Relaxed surfaces of Sr2GaNbO6 (I4/m)

Miller indices refer to the conventional cell with roughly a = 5.6 Å, c = 7.9 Å. A slab's termination, or an adsorbate's site, needn't be the most stable one. Unless it was free, the lattice is the bulk crystal's, which may come from another functional.

A (211) slab (5 Ga, 5 Nb, 30 O and 10 Sr atoms), relaxed in r2SCAN with the first 20 atoms held:
50
Lattice="5.584 0 0 -2.7253 9.253 0 0 0 27.1345" pbc="T T F"
Ga 0 0 11.654
O 1.407 1.264 12.247
Sr 2.836 5.89 12.247
O -0.111 6.031 12.315
O 4.2 1.169 12.446
Nb 2.814 2.527 12.841
O 1.428 3.885 13.235
O 4.221 3.79 13.434
O 3.014 8.276 13.366
Sr 0.067 8.417 13.434
Ga 0.044 5.054 14.027
Sr 0.022 1.691 14.621
O 1.452 6.318 14.621
O 2.659 1.833 14.688
O -1.34 6.223 14.82
Nb 2.859 7.582 15.214
O 1.473 8.94 15.608
O 0.2 4.077 15.74
Sr 2.836 4.219 15.807
O -1.319 8.845 15.807
O 0.047 0.547 7.164
Nb -0.035 1.991 8.231
O 4.092 3.146 8.262
O 1.543 2.889 8.625
O 0.232 7.725 8.727
Sr 2.787 7.735 8.7
Ga 2.844 4.163 9.358
O -1.468 5.561 9.747
O -0.226 1.063 9.864
O 1.431 5.378 9.913
Sr 2.776 0.781 10.032
Nb 0.034 6.745 10.313
O -1.388 8.136 10.794
O 3.027 3.207 10.946
O 1.455 8.009 11.033
Sr 0.018 3.503 11.239
Ga 2.821 0.822 16.48
O 4.13 2.269 16.91
O 2.636 6.809 16.995
O 1.384 2.023 17.09
Sr 0.056 6.855 17.093
Nb 0.049 3.327 17.692
O -1.22 4.817 18.069
O 0.245 9.238 18.173
O 1.62 4.473 18.318
Sr 2.858 9.134 18.353
Ga 2.884 5.809 18.664
Sr 2.862 2.263 19.155
O -0.191 2.327 19.276
O 3.054 7.197 19.693
